Relaxed crystal structures

MgAl7Mo8O24 (P1), relaxed in r2SCAN+U:
{"group": "P1", "cell": {"a": 10.269, "b": 6.595, "c": 7.31, "alpha": 90.09, "beta": 103.42, "gamma": 90}, "sites": [["Mg", "1a", 0.4972, 0.0007, 0.1699], ["Al", "1a", 1.0019, 0.002, 0.1654], ["Al", "1a", 0.5003, 0.5034, 0.1671], ["Al", "1a", 1.0024, 0.4975, 0.1647], ["Al", "1a", 0.0009, 0.2488, 0.8321], ["Al", "1a", 0.5006, 0.2504, 0.8338], ["Al", "1a", 0.001, 0.7498, 0.8326], ["Al", "1a", 0.5013, 0.7497, 0.8396], ["Mo", "1a", 0.2516, -0.0004, 0.6744], ["Mo", "1a", 0.7492, -0.0019, 0.6823], ["Mo", "1a", 0.2492, 0.4996, 0.6728], ["Mo", "1a", 0.7484, 0.5016, 0.6762], ["Mo", "1a", 0.2484, 0.2492, 0.3299], ["Mo", "1a", 0.7521, 0.2577, 0.3197], ["Mo", "1a", 0.2477, 0.7507, 0.3308], ["Mo", "1a", 0.7521, 0.7557, 0.3216], ["O", "1a", 0.126, 0, 0.3922], ["O", "1a", 0.6492, 0.0102, 0.3988], ["O", "1a", 0.1261, 0.5, 0.3907], ["O", "1a", 0.6382, 0.5049, 0.3923], ["O", "1a", 0.3355, -0.0009, 0.2443], ["O", "1a", 0.8474, 0.0128, 0.2282], ["O", "1a", 0.3512, 0.5003, 0.2439], ["O", "1a", 0.8475, 0.4874, 0.234], ["O", "1a", 0.438, 0.003, 0.8848], ["O", "1a", 0.9386, 0.0016, 0.8917], ["O", "1a", 0.4317, 0.4962, 0.8933], ["O", "1a", 0.9359, 0.4969, 0.8896], ["O", "1a", 0.3679, 0.2514, 0.6107], ["O", "1a", 0.8605, 0.2471, 0.5979], ["O", "1a", 0.3685, 0.7477, 0.6138], ["O", "1a", 0.8669, 0.751, 0.6108], ["O", "1a", 0.1482, 0.2493, 0.7567], ["O", "1a", 0.6518, 0.2524, 0.7644], ["O", "1a", 0.1517, 0.7501, 0.7644], ["O", "1a", 0.6514, 0.7473, 0.7653], ["O", "1a", 0.0657, 0.2505, 0.1061], ["O", "1a", 0.5798, 0.2664, 0.1141], ["O", "1a", 0.0606, 0.7488, 0.1077], ["O", "1a", 0.5731, 0.7372, 0.1047]]}

FeAl7Mo8O24 (Pm), relaxed in r2SCAN+U:
{"group": "Pm", "cell": {"a": 10.278, "b": 6.621, "c": 7.264, "beta": 102.86}, "sites": [["Fe", "1a", 0.4961, 0, 0.173], ["Al", "1a", 0.9989, 0, 0.167], ["Al", "1b", 0.5001, 0.5, 0.1674], ["Al", "1b", 0.9984, 0.5, 0.165], ["Al", "2c", 0.0012, 0.2498, 0.8329], ["Al", "2c", 0.5011, 0.2519, 0.8316], ["Mo", "1a", 0.2513, 0, 0.6744], ["Mo", "1a", 0.7522, 0, 0.6793], ["Mo", "1b", 0.2501, 0.5, 0.6751], ["Mo", "1b", 0.7517, 0.5, 0.674], ["Mo", "2c", 0.2461, 0.2515, 0.3267], ["Mo", "2c", 0.7507, 0.2512, 0.3253], ["O", "1a", 0.1285, 0, 0.3917], ["O", "1a", 0.6379, 0, 0.4012], ["O", "1b", 0.1291, 0.5, 0.3901], ["O", "1b", 0.6325, 0.5, 0.3918], ["O", "1a", 0.336, 0, 0.2383], ["O", "1a", 0.8471, 0, 0.2348], ["O", "1b", 0.3478, 0.5, 0.238], ["O", "1b", 0.8472, 0.5, 0.2338], ["O", "1a", 0.4374, 0, 0.8816], ["O", "1a", 0.9387, 0, 0.8929], ["O", "1b", 0.4326, 0.5, 0.8884], ["O", "1b", 0.938, 0.5, 0.891], ["O", "2c", 0.3672, 0.2517, 0.6077], ["O", "2c", 0.8694, 0.249, 0.611], ["O", "2c", 0.1533, 0.249, 0.7653], ["O", "2c", 0.6517, 0.2514, 0.7601], ["O", "2c", 0.0629, 0.2504, 0.1095], ["O", "2c", 0.5688, 0.2608, 0.1035]]}

Al7TiMo8O24 (Pm), relaxed in r2SCAN+U:
{"group": "Pm", "cell": {"a": 10.285, "b": 6.632, "c": 7.278, "beta": 102.82}, "sites": [["Ti", "1a", 0.493, 0, 0.1702], ["Al", "1a", 0.998, 0, 0.167], ["Al", "1b", 0.5001, 0.5, 0.167], ["Al", "1b", 0.9967, 0.5, 0.1644], ["Al", "2c", 0.002, 0.2499, 0.8333], ["Al", "2c", 0.5021, 0.2535, 0.8294], ["Mo", "1a", 0.252, 0, 0.674], ["Mo", "1a", 0.7544, 0, 0.6813], ["Mo", "1b", 0.2501, 0.5, 0.6754], ["Mo", "1b", 0.7529, 0.5, 0.6727], ["Mo", "2c", 0.2431, 0.2536, 0.3289], ["Mo", "2c", 0.7499, 0.251, 0.3258], ["O", "1a", 0.1271, 0, 0.3926], ["O", "1a", 0.6408, 0, 0.4046], ["O", "1b", 0.1269, 0.5, 0.3911], ["O", "1b", 0.6319, 0.5, 0.3916], ["O", "1a", 0.3349, 0, 0.2402], ["O", "1a", 0.8459, 0, 0.2337], ["O", "1b", 0.3473, 0.5, 0.2384], ["O", "1b", 0.8461, 0.5, 0.2337], ["O", "1a", 0.441, 0, 0.8784], ["O", "1a", 0.941, 0, 0.8943], ["O", "1b", 0.432, 0.5, 0.8874], ["O", "1b", 0.9386, 0.5, 0.8906], ["O", "2c", 0.3669, 0.2521, 0.6075], ["O", "2c", 0.8706, 0.2485, 0.6113], ["O", "2c", 0.1545, 0.2487, 0.7669], ["O", "2c", 0.6525, 0.253, 0.7584], ["O", "2c", 0.062, 0.251, 0.1108], ["O", "2c", 0.5703, 0.2632, 0.1016]]}

FeAl8Mo7O24 (Pm), relaxed in r2SCAN+U:
{"group": "Pm", "cell": {"a": 10.228, "b": 6.557, "c": 7.288, "beta": 103.56}, "sites": [["Fe", "1a", 0.2371, 0, 0.6853], ["Al", "1a", 0.4988, 0, 0.1608], ["Al", "1a", 1.003, 0, 0.1754], ["Al", "1b", 0.4998, 0.5, 0.1614], ["Al", "1b", 1.0001, 0.5, 0.1684], ["Al", "2c", -0.0024, 0.2469, 0.8373], ["Al", "2c", 0.4938, 0.2475, 0.8281], ["Mo", "1a", 0.7461, 0, 0.673], ["Mo", "1b", 0.244, 0.5, 0.677], ["Mo", "1b", 0.7468, 0.5, 0.6739], ["Mo", "2c", 0.2532, 0.2504, 0.3247], ["Mo", "2c", 0.7498, 0.2499, 0.326], ["O", "1a", 0.1416, 0, 0.4027], ["O", "1a", 0.6305, 0, 0.3869], ["O", "1b", 0.1326, 0.5, 0.3908], ["O", "1b", 0.6305, 0.5, 0.3875], ["O", "1a", 0.3491, 0, 0.2336], ["O", "1a", 0.8526, 0, 0.2454], ["O", "1b", 0.349, 0.5, 0.2313], ["O", "1b", 0.8489, 0.5, 0.2376], ["O", "1a", 0.4291, 0, 0.888], ["O", "1a", 0.9302, 0, 0.896], ["O", "1b", 0.432, 0.5, 0.8894], ["O", "1b", 0.9354, 0.5, 0.8942], ["O", "2c", 0.3575, 0.2468, 0.6116], ["O", "2c", 0.8671, 0.2503, 0.6123], ["O", "2c", 0.1506, 0.2364, 0.7682], ["O", "2c", 0.6449, 0.2499, 0.7568], ["O", "2c", 0.0641, 0.248, 0.1103], ["O", "2c", 0.565, 0.2495, 0.1038]]}

FeAl8Mo7O24 (Cm), relaxed in r2SCAN+U:
{"group": "Cm", "cell": {"a": 10.228, "b": 13.109, "c": 7.293, "beta": 103.55}, "sites": [["Fe", "2a", 0.238, 0, 0.6838], ["Al", "2a", 0.4989, 0, 0.1628], ["Al", "2a", 0.0033, 0, 0.1731], ["Al", "4b", 0.5002, 0.2499, 0.165], ["Al", "4b", 0.9965, 0.124, 0.8353], ["Al", "4b", 0.4948, 0.1232, 0.8302], ["Mo", "2a", 0.7451, 0, 0.6742], ["Mo", "4b", 0.2453, 0.2469, 0.6753], ["Mo", "4b", 0.2531, 0.1254, 0.3248], ["Mo", "4b", 0.7502, 0.1247, 0.3257], ["O", "2a", 0.1414, 0, 0.4005], ["O", "2a", 0.6305, 0, 0.3883], ["O", "4b", 0.1317, 0.2499, 0.3891], ["O", "2a", 0.3489, 0, 0.2344], ["O", "2a", 0.8532, 0, 0.2445], ["O", "4b", 0.3494, 0.2515, 0.2349], ["O", "2a", 0.4296, 0, 0.8908], ["O", "2a", 0.9302, 0, 0.8946], ["O", "4b", 0.4334, 0.2496, 0.8917], ["O", "4b", 0.3602, 0.1208, 0.6115], ["O", "4b", 0.8639, 0.1269, 0.6127], ["O", "4b", 0.149, 0.1174, 0.7647], ["O", "4b", 0.6461, 0.126, 0.7598], ["O", "4b", 0.0649, 0.1243, 0.1079], ["O", "4b", 0.5649, 0.1247, 0.1059]]}

FeAl12Mo11O36 (Cm), relaxed in r2SCAN+U:
{"group": "Cm", "cell": {"a": 10.234, "b": 19.719, "c": 7.268, "beta": 103.25}, "sites": [["Fe", "2a", 0.2399, 0, 0.6849], ["Al", "2a", 0.4993, 0, 0.1635], ["Al", "2a", 0.0033, 0, 0.1748], ["Al", "4b", 0.4995, 0.1662, 0.1646], ["Al", "4b", 0.9997, 0.1668, 0.1665], ["Al", "4b", 0.9983, 0.0823, 0.8359], ["Al", "4b", 0.4958, 0.0819, 0.8292], ["Al", "4b", 0.4981, 0.2495, 0.8328], ["Mo", "2a", 0.7478, 0, 0.674], ["Mo", "4b", 0.2468, 0.1642, 0.6753], ["Mo", "4b", 0.7479, 0.1671, 0.6747], ["Mo", "4b", 0.2525, 0.0836, 0.3246], ["Mo", "4b", 0.7498, 0.0832, 0.3263], ["Mo", "4b", 0.2494, 0.2503, 0.3246], ["O", "2a", 0.1416, 0, 0.4017], ["O", "2a", 0.6309, 0, 0.389], ["O", "4b", 0.1315, 0.1667, 0.3896], ["O", "4b", 0.6305, 0.1664, 0.3894], ["O", "2a", 0.3487, 0, 0.2346], ["O", "2a", 0.8525, 0, 0.2448], ["O", "4b", 0.3481, 0.1677, 0.2338], ["O", "4b", 0.8483, 0.1664, 0.2362], ["O", "2a", 0.4309, 0, 0.8906], ["O", "2a", 0.9317, 0, 0.8953], ["O", "4b", 0.4337, 0.1656, 0.8905], ["O", "4b", 0.9354, 0.1665, 0.892], ["O", "4b", 0.3614, 0.0803, 0.6105], ["O", "4b", 0.8677, 0.0836, 0.6117], ["O", "4b", 0.3645, 0.2484, 0.6112], ["O", "4b", 0.1516, 0.0781, 0.7671], ["O", "4b", 0.6476, 0.0834, 0.7596], ["O", "4b", 0.1492, 0.2491, 0.7622], ["O", "4b", 0.0642, 0.0828, 0.1097], ["O", "4b", 0.5651, 0.083, 0.1065], ["O", "4b", 0.0635, 0.2504, 0.1065]]}

Al12Mo12O35N (Cm), relaxed in r2SCAN+U:
{"group": "Cm", "cell": {"a": 10.244, "b": 19.804, "c": 7.282, "beta": 103.28}, "sites": [["N", "2a", 0.4237, 0, 0.8803], ["Al", "2a", 0.498, 0, 0.1589], ["Al", "2a", 1.0028, 0, 0.1733], ["Al", "4b", 0.5002, 0.1663, 0.1654], ["Al", "4b", 0.9999, 0.1669, 0.1674], ["Al", "4b", -0.0033, 0.0825, 0.8369], ["Al", "4b", 0.4979, 0.0829, 0.8314], ["Al", "4b", 0.4985, 0.2495, 0.8345], ["Mo", "2a", 0.2527, 0, 0.6915], ["Mo", "2a", 0.7469, 0, 0.6737], ["Mo", "4b", 0.2468, 0.1663, 0.676], ["Mo", "4b", 0.7485, 0.1668, 0.6748], ["Mo", "4b", 0.2528, 0.0841, 0.3228], ["Mo", "4b", 0.75, 0.0831, 0.3268], ["Mo", "4b", 0.25, 0.2504, 0.3251], ["O", "2a", 0.1433, 0, 0.3999], ["O", "2a", 0.6318, 0, 0.3874], ["O", "4b", 0.1326, 0.1669, 0.3894], ["O", "4b", 0.6316, 0.1666, 0.3898], ["O", "2a", 0.3515, 0, 0.242], ["O", "2a", 0.8538, 0, 0.2471], ["O", "4b", 0.3485, 0.1678, 0.234], ["O", "4b", 0.8491, 0.1665, 0.2378], ["O", "2a", 0.9318, 0, 0.8958], ["O", "4b", 0.4341, 0.1663, 0.8918], ["O", "4b", 0.9359, 0.1666, 0.8929], ["O", "4b", 0.3623, 0.0846, 0.6067], ["O", "4b", 0.8674, 0.0833, 0.6129], ["O", "4b", 0.3653, 0.2488, 0.612], ["O", "4b", 0.1494, 0.0795, 0.7663], ["O", "4b", 0.6489, 0.084, 0.7594], ["O", "4b", 0.1492, 0.2501, 0.7635], ["O", "4b", 0.0634, 0.0828, 0.1099], ["O", "4b", 0.5671, 0.0836, 0.1085], ["O", "4b", 0.0639, 0.2502, 0.1078]]}

FeAl10Mo9O30 (P1), relaxed in r2SCAN+U:
{"group": "P1", "cell": {"a": 8.322, "b": 16.413, "c": 7.27, "alpha": 89.99, "beta": 98.08, "gamma": 142.09}, "sites": [["Fe", "1a", 0.4779, 0.1913, 0.6769], ["Mo", "1a", 0.4938, 0.3951, 0.6753], ["Mo", "1a", 0.4956, 0.0009, 0.6755], ["Mo", "1a", 0.4955, 0.5978, 0.6743], ["Mo", "1a", 0.4941, 0.7982, 0.6748], ["Mo", "1a", 0.5042, 0.302, 0.3262], ["Mo", "1a", 0.5044, 0.1016, 0.3262], ["Mo", "1a", 0.4982, 0.4995, 0.325], ["Mo", "1a", 0.4987, 0.8994, 0.326], ["Mo", "1a", 0.4989, 0.6995, 0.3264], ["Al", "1a", 0.0042, 0.002, 0.1718], ["Al", "1a", -0.0002, 0.2001, 0.1656], ["Al", "1a", -0.0021, 0.3992, 0.1636], ["Al", "1a", -0.0016, 0.5989, 0.1648], ["Al", "1a", -0.0011, 0.7998, 0.1662], ["Al", "1a", 0.9959, 0.0977, 0.8346], ["Al", "1a", 0.9969, 0.9003, 0.8349], ["Al", "1a", 0.9922, 0.2986, 0.8306], ["Al", "1a", 0.9913, 0.4946, 0.8303], ["Al", "1a", 0.9963, 0.6981, 0.8331], ["O", "1a", 0.2789, 0.1116, 0.3996], ["O", "1a", 0.2617, 0.3045, 0.3901], ["O", "1a", 0.262, 0.905, 0.39], ["O", "1a", 0.261, 0.5044, 0.3894], ["O", "1a", 0.2603, 0.7042, 0.3897], ["O", "1a", 0.6975, 0.2791, 0.2365], ["O", "1a", 0.6949, 0.4785, 0.2336], ["O", "1a", 0.6959, 0.0777, 0.2342], ["O", "1a", 0.7037, 0.8815, 0.2438], ["O", "1a", 0.6962, 0.6787, 0.236], ["O", "1a", 0.8641, 0.3456, 0.8923], ["O", "1a", 0.8672, 0.5458, 0.8907], ["O", "1a", 0.8696, 0.1484, 0.891], ["O", "1a", 0.8625, 0.9454, 0.8948], ["O", "1a", 0.8705, 0.7487, 0.8919], ["O", "1a", 0.7231, 0.3852, 0.6106], ["O", "1a", 0.7243, 0.1938, 0.6106], ["O", "1a", 0.7302, 0.5904, 0.6113], ["O", "1a", 0.7311, 0.9941, 0.6115], ["O", "1a", 0.7339, 0.7939, 0.6116], ["O", "1a", 0.3004, 0.2136, 0.7646], ["O", "1a", 0.3023, 0.0275, 0.7656], ["O", "1a", 0.296, 0.4176, 0.7608], ["O", "1a", 0.2989, 0.821, 0.763], ["O", "1a", 0.295, 0.6178, 0.76], ["O", "1a", 0.1292, 0.1514, 0.1087], ["O", "1a", 0.1292, 0.9525, 0.1092], ["O", "1a", 0.1291, 0.3517, 0.1073], ["O", "1a", 0.1301, 0.552, 0.1072], ["O", "1a", 0.1272, 0.7506, 0.1069]]}
